Relaxed point defects in ScSi (Cmcm)

Each is one defect in a periodic cell, named by the atoms that it adds and removes. Nearby atoms may have rearranged, and its site needn't be the most stable one. Unless it was free, the lattice is the bulk crystal's, which may come from another functional.

One interstitial N atom (NSc24Si24), relaxed in r2SCAN with the lattice free:
49
Lattice="0 -9.9272 -0.0262 5.9957 -4.9442 7.3132 -5.9957 -4.9442 7.3132" pbc="T T T"
Sc -0.01 -8.513 0.884
Si -0.012 -5.725 0.874
Sc -0.016 -11.301 2.717
Si 1.902 -9.211 2.712
Si -1.995 -9.07 2.711
Sc 1.964 -6.366 2.726
Sc -1.995 -6.326 2.709
Si -0.006 -4.144 2.727
Sc -0.016 -8.497 4.549
Si -1.995 -10.674 4.555
Si 1.976 -10.717 4.569
Si -0.015 -5.715 4.575
Sc 1.99 -3.557 4.567
Sc -1.995 -3.543 4.553
Si 2.014 -9.068 6.342
Si -3.992 -14.046 6.391
Si 0.002 -14.046 6.391
Si 4.001 -14.03 6.387
Sc -3.954 -11.264 6.421
Sc -0.035 -11.264 6.421
Sc 4.001 -11.232 6.362
Si -1.995 -9.064 6.367
Sc -1.995 -6.287 6.418
Sc 2.028 -6.303 6.351
Sc 2.017 -13.457 8.197
Si 2.019 -10.669 8.187
Sc -3.991 -8.541 8.209
Sc 0.002 -8.541 8.209
Sc 4.001 -8.494 8.213
Si -4.022 -5.763 8.203
Si 0.033 -5.763 8.203
Si 4.001 -5.712 8.215
Sc -1.995 -13.449 8.318
Si -1.995 -10.703 8.322
N -1.995 -11.895 9.845
Sc -1.995 -16.182 10.029
Sc 2.022 -16.245 10.03
Si 0.105 -14.155 10.025
Sc 0.043 -11.31 10.04
Si 2.013 -9.088 10.04
Si -1.995 -8.951 10.057
Sc -1.995 -13.337 11.645
Si 0.031 -15.661 11.882
Sc 2.022 -13.441 11.862
Si 2.022 -10.659 11.888
Si -1.995 -10.563 11.875
Sc 0.017 -8.502 11.881
Si -0.007 -14.012 13.656
Sc -0.021 -11.247 13.665

One interstitial H atom (HSc32Si32), relaxed in r2SCAN with the lattice free:
65
Lattice="7.9662 0 7.3305 0 -9.9088 -7.3305 15.9324 -19.8176 -14.661" pbc="T T T"
Si 17.885 -28.949 -19.254
Sc 13.942 -26.126 -19.254
Si 15.944 -25.552 -17.429
Si 21.901 -28.901 -15.598
Sc 17.922 -26.125 -15.588
Si 15.931 -23.955 -15.589
Sc 11.948 -21.157 -15.6
Sc 15.931 -21.172 -15.589
Si 19.914 -25.548 -13.756
Si 13.933 -20.588 -13.761
Sc 17.91 -23.377 -13.746
Si 19.914 -23.948 -11.924
Sc 15.92 -21.18 -11.924
Sc 19.914 -21.177 -11.924
Si 9.959 -18.994 -11.924
Si 13.937 -18.994 -11.924
Sc 5.925 -16.249 -11.924
Sc 9.954 -16.217 -11.924
Sc 21.918 -23.377 -10.102
Si 17.918 -20.605 -10.088
Sc 11.948 -18.412 -10.093
Sc 15.928 -18.415 -10.09
Si 7.952 -15.643 -10.098
Si 11.948 -15.639 -10.092
Si 17.927 -18.992 -8.267
Sc 9.955 -16.216 -8.259
Sc 13.941 -16.216 -8.259
Si 7.965 -14.046 -8.259
Si 11.948 -14.011 -8.283
Sc 7.965 -11.264 -8.259
Si 13.935 -18.992 -8.25
Sc 3.982 -11.248 -8.247
Si 11.948 -15.579 -6.483
Sc 15.934 -18.415 -6.428
Sc 19.914 -18.412 -6.424
Si 15.918 -15.643 -6.419
Sc 9.956 -13.453 -6.435
Sc 13.94 -13.453 -6.435
Si 5.978 -10.696 -6.429
Si 9.963 -10.679 -6.43
Si 11.948 -14.047 -4.593
Si 15.913 -14.043 -4.593
Sc 7.976 -11.271 -4.593
Sc 11.948 -11.27 -4.593
Si 6.011 -9.132 -4.593
H 3.982 -7.296 -4.593
Sc 2.038 -6.34 -4.593
Sc 13.94 -13.453 -2.751
Sc 17.91 -13.468 -2.772
Si 9.963 -10.679 -2.756
Si 13.933 -10.679 -2.756
Sc 3.982 -8.488 -2.82
Sc 7.968 -8.506 -2.759
Si 3.982 -5.67 -2.704
Si 9.961 -9.083 -0.919
Sc 5.974 -6.308 -0.927
Si 3.982 -4.102 -0.903
Sc 7.962 -8.506 0.903
Si 7.978 -5.734 0.911
Sc 5.985 -3.559 0.915
Si 1.986 -0.787 0.901
Sc 11.948 -8.488 0.964
Si 7.983 -4.135 2.737
Sc 9.956 -3.544 4.579
Si 5.978 -0.787 4.573

One interstitial O atom (OSc32Si32), relaxed in r2SCAN with the lattice free:
65
Lattice="7.9747 0 7.341 0 -9.935 -7.341 15.9493 -19.8701 -14.682" pbc="T T T"
Sc 13.956 -26.223 -19.265
Si 15.959 -25.646 -17.427
Si 21.93 -28.997 -15.621
Sc 17.964 -26.217 -15.607
Si 15.957 -24.046 -15.594
Sc 15.957 -21.257 -15.594
Sc 11.97 -21.212 -15.618
Si 19.944 -25.633 -13.762
Si 13.951 -20.66 -13.771
Sc 17.932 -23.463 -13.737
Si 19.944 -24.015 -11.924
Sc 15.927 -21.279 -11.924
Sc 19.944 -21.258 -11.924
Si 17.833 -19.196 -11.924
Si 9.988 -19.068 -11.924
Si 13.951 -19.068 -11.924
Sc 5.945 -16.351 -11.924
Sc 9.983 -16.288 -11.924
Sc 21.957 -23.463 -10.11
Si 17.934 -20.704 -10.078
Sc 11.97 -18.478 -10.09
Sc 15.938 -18.489 -10.084
Si 7.981 -15.711 -10.086
Si 11.97 -15.698 -10.085
Si 17.958 -19.062 -8.28
Si 7.982 -14.111 -8.253
Si 11.97 -14.039 -8.304
Sc 7.982 -11.322 -8.253
Si 13.956 -19.062 -8.226
Sc 9.989 -16.282 -8.24
Sc 13.95 -16.282 -8.24
Sc 3.995 -11.277 -8.229
Si 11.97 -15.556 -6.522
Sc 15.976 -18.489 -6.422
Sc 19.944 -18.478 -6.416
Si 15.955 -15.711 -6.42
Sc 9.975 -13.514 -6.424
Sc 13.964 -13.514 -6.424
Si 6.006 -10.769 -6.428
Si 9.989 -10.725 -6.43
Sc 3.995 -8.507 -6.269
Si 11.97 -14.055 -4.583
Si 15.936 -14.123 -4.583
Sc 8.012 -11.344 -4.583
Sc 11.97 -11.31 -4.583
Si 6.107 -9.261 -4.583
O 3.995 -7.238 -4.583
Sc 2.045 -6.416 -4.583
Sc 3.995 -8.507 -2.896
Sc 17.932 -13.528 -2.769
Sc 13.964 -13.514 -2.741
Si 9.989 -10.725 -2.736
Si 13.951 -10.725 -2.736
Sc 8.002 -8.554 -2.743
Si 3.995 -5.621 -2.643
Si 9.984 -9.127 -0.885
Sc 5.976 -6.347 -0.925
Si 3.995 -4.104 -0.861
Sc 7.963 -8.554 0.919
Si 7.984 -5.776 0.921
Sc 6.007 -3.593 0.945
Si 1.984 -0.834 0.913
Si 8.003 -4.188 2.758
Sc 9.975 -3.579 4.6
Si 6.006 -0.834 4.604

One interstitial Cl atom (ClSc32Si32), relaxed in r2SCAN with the lattice free:
65
Lattice="8.0083 0 7.3759 0 -9.974 -7.3759 16.0166 -19.9481 -14.7518" pbc="T T T"
Sc 14.016 -26.309 -19.372
Si 16.001 -25.719 -17.51
Si 21.988 -29.11 -15.707
Sc 18.024 -26.311 -15.66
Si 16.02 -24.12 -15.674
Sc 12.026 -21.32 -15.663
Sc 16.009 -21.331 -15.677
Sc 23.85 -28.551 -13.835
Si 20.026 -25.728 -13.835
Sc 18.024 -23.554 -13.835
Si 14.002 -20.736 -13.835
Si 20.027 -24.12 -11.996
Sc 16.009 -21.331 -11.993
Sc 20.038 -21.331 -11.993
Si 10.015 -19.133 -11.989
Si 13.98 -19.136 -11.963
Sc 6.014 -16.335 -11.997
Sc 10.015 -16.337 -12.01
Si 18.024 -19.315 -11.866
Sc 16.037 -18.554 -10.164
Si 7.992 -15.745 -10.16
Si 12.038 -15.745 -10.16
Sc 22.028 -23.527 -10.147
Si 18.024 -20.815 -10.089
Sc 12.002 -18.554 -10.13
Sc 10.015 -16.224 -8.397
Si 14.059 -19.136 -8.331
Si 18.024 -19.133 -8.305
Sc 14.023 -16.335 -8.298
Si 7.997 -14.107 -8.322
Si 12.034 -14.107 -8.322
Sc 4.022 -11.357 -8.301
Sc 8.005 -11.346 -8.287
Sc 16.029 -18.549 -6.459
Sc 20.019 -18.549 -6.459
Si 16.021 -15.754 -6.459
Si 12.124 -15.625 -6.459
Sc 10.015 -13.55 -6.459
Sc 14.036 -13.532 -6.459
Si 6.029 -10.762 -6.459
Si 10.015 -10.783 -6.459
Si 12.034 -14.107 -4.597
Si 16.02 -14.146 -4.62
Sc 8.005 -11.346 -4.631
Sc 12.026 -11.346 -4.631
Si 6.051 -9.162 -4.587
Sc 2.007 -6.25 -4.521
Sc 14.02 -13.553 -2.771
Sc 18.024 -13.585 -2.782
Si 10.015 -10.84 -2.83
Si 14.02 -10.777 -2.771
Sc 3.994 -8.58 -2.788
Sc 8.029 -8.58 -2.754
Si 4.03 -5.771 -2.758
Si 10.015 -9.341 -1.052
Sc 6.008 -6.361 -0.922
Si 4.011 -4.172 -0.923
Sc 12.197 -8.602 0.917
Cl 10.015 -7.634 0.917
Si 7.907 -5.651 0.917
Sc 5.995 -3.558 0.917
Si 2.007 -0.858 0.917
Si 7.997 -4.133 2.779
Sc 10.015 -3.611 4.615
Si 6.011 -0.803 4.605

One interstitial F atom (FSc32Si32), relaxed in r2SCAN with the lattice free:
65
Lattice="7.9735 0 7.3472 0 -9.9409 -7.3472 15.947 -19.8818 -14.6943" pbc="T T T"
Si 17.847 -29.135 -19.289
Sc 13.953 -26.24 -19.289
Si 15.948 -25.662 -17.451
Si 21.925 -29.021 -15.628
Sc 17.946 -26.236 -15.624
Si 15.949 -24.058 -15.616
Sc 15.949 -21.272 -15.616
Sc 11.962 -21.237 -15.625
Si 19.935 -25.655 -13.781
Sc 17.924 -23.479 -13.76
Si 13.948 -20.677 -13.784
Si 19.935 -24.04 -11.942
Sc 15.931 -21.287 -11.942
Sc 19.935 -21.274 -11.942
Si 9.975 -19.08 -11.942
Si 13.948 -19.08 -11.942
Sc 5.997 -16.331 -11.942
Sc 9.97 -16.299 -11.942
Sc 21.947 -23.479 -10.124
Si 17.928 -20.718 -10.093
Sc 11.962 -18.496 -10.112
Sc 15.939 -18.501 -10.103
Si 7.976 -15.721 -10.103
Si 11.962 -15.714 -10.104
Si 13.952 -19.08 -8.256
Si 17.945 -19.08 -8.281
Sc 9.973 -16.295 -8.26
Sc 13.951 -16.295 -8.26
Si 7.975 -14.118 -8.269
Si 11.962 -14.053 -8.317
Sc 3.988 -11.296 -8.26
Sc 7.975 -11.331 -8.269
Si 11.962 -15.563 -6.547
Sc 15.958 -18.501 -6.434
Sc 19.935 -18.496 -6.425
Si 15.949 -15.721 -6.434
Sc 9.961 -13.516 -6.439
Sc 13.963 -13.516 -6.439
Si 5.996 -10.777 -6.444
Si 9.975 -10.737 -6.436
Si 11.962 -14.097 -4.595
Si 15.934 -14.126 -4.595
Sc 7.993 -11.346 -4.595
Sc 11.962 -11.326 -4.595
Si 6.077 -9.253 -4.595
F 3.988 -7.322 -4.595
Sc 1.979 -6.39 -4.595
Sc 13.963 -13.516 -2.751
Sc 17.924 -13.538 -2.777
Si 9.975 -10.736 -2.754
Si 13.948 -10.737 -2.754
Sc 3.988 -8.573 -2.804
Sc 7.984 -8.56 -2.756
Si 3.988 -5.622 -2.643
Si 9.972 -9.139 -0.909
Sc 5.977 -6.354 -0.93
Si 3.988 -4.112 -0.873
Sc 7.966 -8.56 0.913
Si 7.974 -5.78 0.913
Sc 6 -3.598 0.934
Si 1.981 -0.836 0.903
Sc 11.962 -8.573 0.961
Si 7.989 -4.185 2.752
Sc 9.961 -3.575 4.596
Si 5.996 -0.836 4.602

One interstitial He atom (HeSc32Si32), relaxed in r2SCAN with the lattice free:
65
Lattice="7.9801 0.0001 -7.3409 -0.0001 9.9195 -7.3412 15.9605 -19.8392 14.6824" pbc="T T T"
Si 11.947 4.147 -10.098
Si 7.96 4.154 -10.1
Sc 5.969 6.344 -10.098
Sc 9.949 3.572 -8.261
Sc 11.947 1.331 -6.489
Si 9.949 -0.824 -6.443
Si 13.944 -0.824 -6.443
Sc 7.962 1.374 -6.43
Si 3.966 4.147 -6.434
Si 7.953 4.155 -6.432
Sc 1.968 6.325 -6.427
Sc 7.962 -1.388 -4.595
Sc 11.946 -1.381 -4.595
Si 9.923 0.749 -4.595
Si 5.964 0.796 -4.595
Sc 5.962 3.575 -4.596
Si 15.933 -5.765 -2.759
Sc 9.948 -3.595 -2.764
Sc 13.945 -3.595 -2.764
Si 5.963 -0.807 -2.767
Sc 3.966 1.37 -2.766
Sc 7.962 1.374 -2.76
Si 19.927 -5.704 -2.708
Si 9.949 -0.824 -2.748
Sc 13.944 -6.348 -0.92
Sc 17.929 -6.348 -0.93
Si 7.956 -4.166 -0.925
Si 11.947 -4.137 -0.944
Sc 3.966 -1.386 -0.938
Sc 7.956 -1.391 -0.925
Si 1.965 0.786 -0.936
Si 5.968 0.786 -0.936
Si 17.93 -10.727 0.917
Si 21.924 -10.727 0.917
Sc 15.931 -8.546 0.911
Sc 19.927 -8.55 0.916
Si 15.94 -5.765 0.909
Si 11.947 -5.703 0.857
Sc 5.965 -3.595 0.915
Sc 9.944 -3.576 0.906
Sc 15.931 -11.307 2.746
Sc 19.927 -11.311 2.746
Si 13.971 -9.171 2.746
Si 17.928 -9.124 2.746
He 11.947 -7.469 2.742
Sc 9.905 -6.321 2.746
Sc 13.988 -6.321 2.746
Si 3.966 -4.172 2.745
Si 7.954 -4.159 2.746
Sc 17.924 -13.495 4.585
Si 13.944 -10.744 4.593
Si 17.93 -10.727 4.574
Sc 11.947 -8.588 4.64
Sc 15.931 -8.546 4.581
Sc 21.924 -16.267 6.411
Si 15.937 -14.086 6.416
Si 19.927 -14.058 6.435
Sc 11.947 -11.305 6.429
Sc 15.937 -11.31 6.416
Si 9.945 -9.134 6.427
Si 13.948 -9.134 6.427
Sc 13.949 -13.495 8.248
Sc 17.931 -16.264 10.087
Si 11.947 -14.114 10.087
Si 15.94 -14.079 10.087

One interstitial C atom (CSc32Si32), relaxed in r2SCAN with the lattice free:
65
Lattice="8.0035 0 7.3183 0 -9.9198 -7.3183 16.007 -19.8396 -14.6366" pbc="T T T"
Si 17.908 -29.056 -19.214
Sc 13.992 -26.187 -19.214
Si 15.963 -25.603 -17.352
Si 22.003 -28.961 -15.588
Sc 18.055 -26.182 -15.616
Si 16.009 -23.994 -15.554
Sc 12.007 -21.205 -15.576
Sc 16.009 -21.228 -15.554
Si 20.01 -25.601 -13.743
Sc 18.024 -23.432 -13.73
Si 13.997 -20.639 -13.742
Si 20.01 -23.993 -11.895
Sc 15.976 -21.25 -11.895
Sc 20.01 -21.219 -11.895
Si 10.019 -19.048 -11.895
Si 13.995 -19.048 -11.895
Sc 6.125 -16.304 -11.895
Sc 10.021 -16.267 -11.895
Sc 21.996 -23.432 -10.06
Si 17.993 -20.667 -10.063
Sc 12.007 -18.457 -10.061
Sc 15.979 -18.471 -10.052
Si 8.051 -15.683 -10.034
Si 12.007 -15.681 -10.048
Si 18.018 -19.042 -8.269
Si 13.999 -19.042 -8.203
Sc 10.052 -16.262 -8.174
Sc 13.962 -16.262 -8.174
Si 8.005 -14.074 -8.236
Si 12.007 -14.067 -8.24
Sc 4.003 -11.286 -8.214
Sc 8.005 -11.308 -8.236
Sc 16.039 -18.471 -6.421
Sc 20.01 -18.457 -6.411
Si 16.054 -15.683 -6.438
Sc 10.014 -13.527 -6.399
Sc 14 -13.527 -6.399
Si 6.02 -10.747 -6.409
Si 10.017 -10.719 -6.423
Si 12.007 -15.706 -6.247
Sc 4.003 -8.504 -6.239
Si 16.033 -14.099 -4.577
Si 12.007 -13.95 -4.577
Sc 8.037 -11.331 -4.577
Sc 12.007 -11.26 -4.577
Si 6.106 -9.216 -4.577
C 4.003 -6.902 -4.577
Sc 1.882 -6.384 -4.577
Sc 4.003 -8.504 -2.915
Si 4.003 -5.786 -2.907
Sc 14 -13.527 -2.755
Sc 18.024 -13.513 -2.742
Si 10.017 -10.719 -2.731
Si 13.997 -10.719 -2.731
Sc 8.035 -8.551 -2.733
Sc 5.959 -6.342 -0.98
Si 10.014 -9.122 -0.885
Si 4.003 -4.147 -0.914
Sc 7.975 -8.551 0.898
Si 7.96 -5.763 0.88
Sc 5.989 -3.593 0.906
Si 1.986 -0.828 0.909
Si 7.981 -4.179 2.741
Sc 10.014 -3.607 4.563
Si 6.02 -0.828 4.574

One interstitial S atom (SSc32Si32), relaxed in r2SCAN with the lattice free:
65
Lattice="8.0181 0 7.365 0 -9.9551 -7.365 16.0362 -19.9102 -14.7299" pbc="T T T"
Si 17.96 -29.168 -19.345
Sc 14.033 -26.279 -19.345
Sc 20.058 -28.585 -17.451
Si 15.997 -25.69 -17.466
Si 22.082 -29.079 -15.657
Sc 18.079 -26.276 -15.688
Si 16.049 -24.075 -15.662
Sc 12.04 -21.284 -15.662
Sc 16.049 -21.309 -15.662
Si 20.058 -25.695 -13.826
Sc 18.057 -23.511 -13.812
Si 14.042 -20.722 -13.822
Si 20.058 -24.069 -11.98
Sc 16.028 -21.328 -11.98
Sc 20.058 -21.306 -11.98
Si 10.038 -19.118 -11.98
Si 14.042 -19.118 -11.98
Sc 6.233 -16.303 -11.98
Sc 10.047 -16.324 -11.98
Sc 12.04 -18.532 -10.154
Sc 22.06 -23.511 -10.148
Si 18.037 -20.748 -10.128
Sc 16.039 -18.538 -10.143
Si 8.083 -15.735 -10.101
Si 12.04 -15.74 -10.134
Si 14.064 -19.124 -8.303
Si 18.035 -19.124 -8.292
Sc 10.061 -16.32 -8.271
Sc 14.019 -16.32 -8.271
Si 8.031 -14.12 -8.297
Si 12.04 -14.087 -8.338
Sc 8.031 -11.354 -8.297
Sc 4.022 -11.329 -8.298
Sc 16.06 -18.538 -6.452
Si 16.101 -15.735 -6.494
Si 12.04 -15.629 -6.513
Si 6.044 -10.792 -6.467
Si 10.038 -10.767 -6.457
Sc 20.058 -18.532 -6.441
Sc 10.032 -13.566 -6.449
Sc 14.048 -13.566 -6.449
Si 16.077 -14.139 -4.615
Si 12.04 -14.045 -4.615
Sc 8.053 -11.373 -4.615
Sc 12.04 -11.321 -4.615
Si 6.12 -9.258 -4.615
S 4.022 -7.194 -4.615
Sc 1.812 -6.347 -4.615
Sc 14.048 -13.566 -2.781
Sc 18.057 -13.556 -2.783
Si 10.038 -10.767 -2.773
Si 14.042 -10.767 -2.773
Sc 8.042 -8.583 -2.778
Si 4.022 -5.674 -2.716
Sc 6.001 -6.365 -0.959
Si 10.017 -9.169 -0.938
Si 4.022 -4.132 -0.892
Sc 12.04 -8.674 0.856
Sc 8.021 -8.583 0.913
Si 7.979 -5.78 0.871
Sc 6.024 -3.601 0.918
Si 2 -0.837 0.898
Si 8.003 -4.184 2.75
Sc 10.032 -3.611 4.584
Si 6.044 -0.837 4.602

One interstitial B atom (BSc32Si32), relaxed in r2SCAN with the lattice free:
65
Lattice="8.0306 0 7.3178 0 -9.9024 -7.3178 16.0613 -19.8048 -14.6355" pbc="T T T"
Si 18.012 -28.942 -19.212
Sc 14.049 -26.136 -19.212
Si 16.021 -25.55 -17.352
Si 22.086 -28.91 -15.571
Sc 18.09 -26.132 -15.587
Si 16.063 -23.943 -15.553
Sc 12.048 -21.17 -15.566
Sc 16.063 -21.181 -15.553
Si 20.078 -25.561 -13.736
Sc 18.083 -23.388 -13.728
Si 14.046 -20.61 -13.736
Si 20.078 -23.974 -11.894
Sc 16.036 -21.205 -11.894
Sc 20.078 -21.178 -11.894
Si 10.051 -19.019 -11.894
Si 14.045 -19.019 -11.894
Sc 6.195 -16.242 -11.894
Sc 10.046 -16.234 -11.894
Sc 22.074 -23.388 -10.061
Si 18.057 -20.614 -10.071
Sc 12.048 -18.432 -10.061
Sc 16.039 -18.44 -10.06
Si 12.048 -15.659 -10.053
Si 8.074 -15.648 -10.034
Si 18.07 -19.008 -8.254
Si 14.056 -19.008 -8.217
Sc 10.059 -16.23 -8.202
Sc 14.036 -16.23 -8.202
Si 8.032 -14.041 -8.236
Si 12.048 -14.032 -8.241
Sc 4.017 -11.268 -8.222
Sc 8.032 -11.279 -8.236
Sc 16.087 -18.44 -6.411
Sc 20.078 -18.432 -6.41
Si 16.104 -15.648 -6.437
Sc 10.043 -13.496 -6.403
Sc 14.052 -13.496 -6.403
Si 6.038 -10.711 -6.4
Si 10.049 -10.707 -6.418
Si 12.048 -15.711 -6.32
Si 12.048 -14.05 -4.577
Si 16.087 -14.058 -4.577
Sc 8.059 -11.303 -4.577
Sc 12.048 -11.278 -4.577
Si 6.083 -9.138 -4.577
B 4.017 -6.941 -4.577
Sc 1.839 -6.339 -4.577
Sc 14.052 -13.496 -2.75
Sc 4.017 -8.534 -2.82
Si 4.017 -5.809 -2.833
Sc 18.083 -13.485 -2.743
Si 10.049 -10.707 -2.736
Si 14.046 -10.707 -2.736
Sc 8.056 -8.537 -2.742
Sc 6.005 -6.328 -0.951
Si 10.04 -9.106 -0.9
Si 4.017 -4.13 -0.912
Sc 8.009 -8.537 0.907
Si 7.991 -5.745 0.88
Sc 6.012 -3.583 0.908
Si 1.996 -0.809 0.917
Sc 12.048 -8.534 0.985
Si 8.008 -4.156 2.741
Sc 10.043 -3.593 4.567
Si 6.038 -0.809 4.565
